Relaxed crystal structures

LiMnSnO4 (Imma), relaxed in PBE:
{"group": "Imma", "cell": {"a": 6.219, "b": 5.814, "c": 9.202}, "sites": [["Mn", "4a", 0, 0, 0], ["Sn", "4d", 0.25, 0.25, 0.75], ["Li", "4e", 0, 0.25, 0.3822], ["O", "8h", 0, -0.0131, 0.251], ["O", "8i", 0.2096, 0.25, 0.983]]}

KMn2SnO6 (Cmcm), relaxed in PBE:
{"group": "Cmcm", "cell": {"a": 9.176, "b": 5.199, "c": 13.163}, "sites": [["Sn", "4a", 0, 0, 0], ["Mn", "8e", 0.3321, 0, 0], ["K", "4c", 0, 0.633, 0.25], ["O", "8f", 0, 0.3477, 0.0779], ["O", "16h", 0.3275, 0.3148, 0.0763]]}

NaMnSnS4 (P2/m), relaxed in PBE:
{"group": "P2/m", "cell": {"a": 6.209, "b": 3.67, "c": 7.233, "beta": 108.52}, "sites": [["Mn", "1a", 0, 0, 0], ["Sn", "1e", 0.5, 0.5, 0], ["Na", "1g", 0.5, 0, 0.5], ["S", "2m", 0.7658, 0, 0.2057], ["S", "2n", 0.23, 0.5, 0.203]]}

Na3Mn2Sn2S8 (P2), relaxed in PBE:
{"group": "P2", "cell": {"a": 6.547, "b": 9.001, "c": 6.636, "beta": 94.66}, "sites": [["Na", "1a", 0, 0, 0], ["Na", "1b", 0, 0.7012, 0.5], ["Na", "1c", 0.5, 0.3057, 0], ["Mn", "1b", 0, 0.2921, 0.5], ["Mn", "1c", 0.5, 0.8014, 0], ["Sn", "1a", 0, 0.5622, 0], ["Sn", "1d", 0.5, 0.0343, 0.5], ["S", "2e", 0.1885, 0.4434, 0.7476], ["S", "2e", 0.2466, 0.1789, 0.298], ["S", "2e", 0.2492, 0.7237, 0.1892], ["S", "2e", 0.2965, 0.8968, 0.7346]]}

NbMnPt2Sn2 (I-42d), relaxed in PBE:
{"group": "I-42d", "cell": {"a": 6.249, "c": 12.627}, "sites": [["Mn", "4a", 0, 0, 0], ["Nb", "4b", 0, 0, 0.5], ["Pt", "8d", 0.2658, 0.25, 0.125], ["Sn", "8c", 0, 0, 0.2424]]}

TaMnPt2Sn2 (I-42d), relaxed in PBE:
{"group": "I-42d", "cell": {"a": 6.245, "c": 12.646}, "sites": [["Mn", "4a", 0, 0, 0], ["Ta", "4b", 0, 0, 0.5], ["Pt", "8d", 0.2692, 0.25, 0.125], ["Sn", "8c", 0, 0, 0.2412]]}
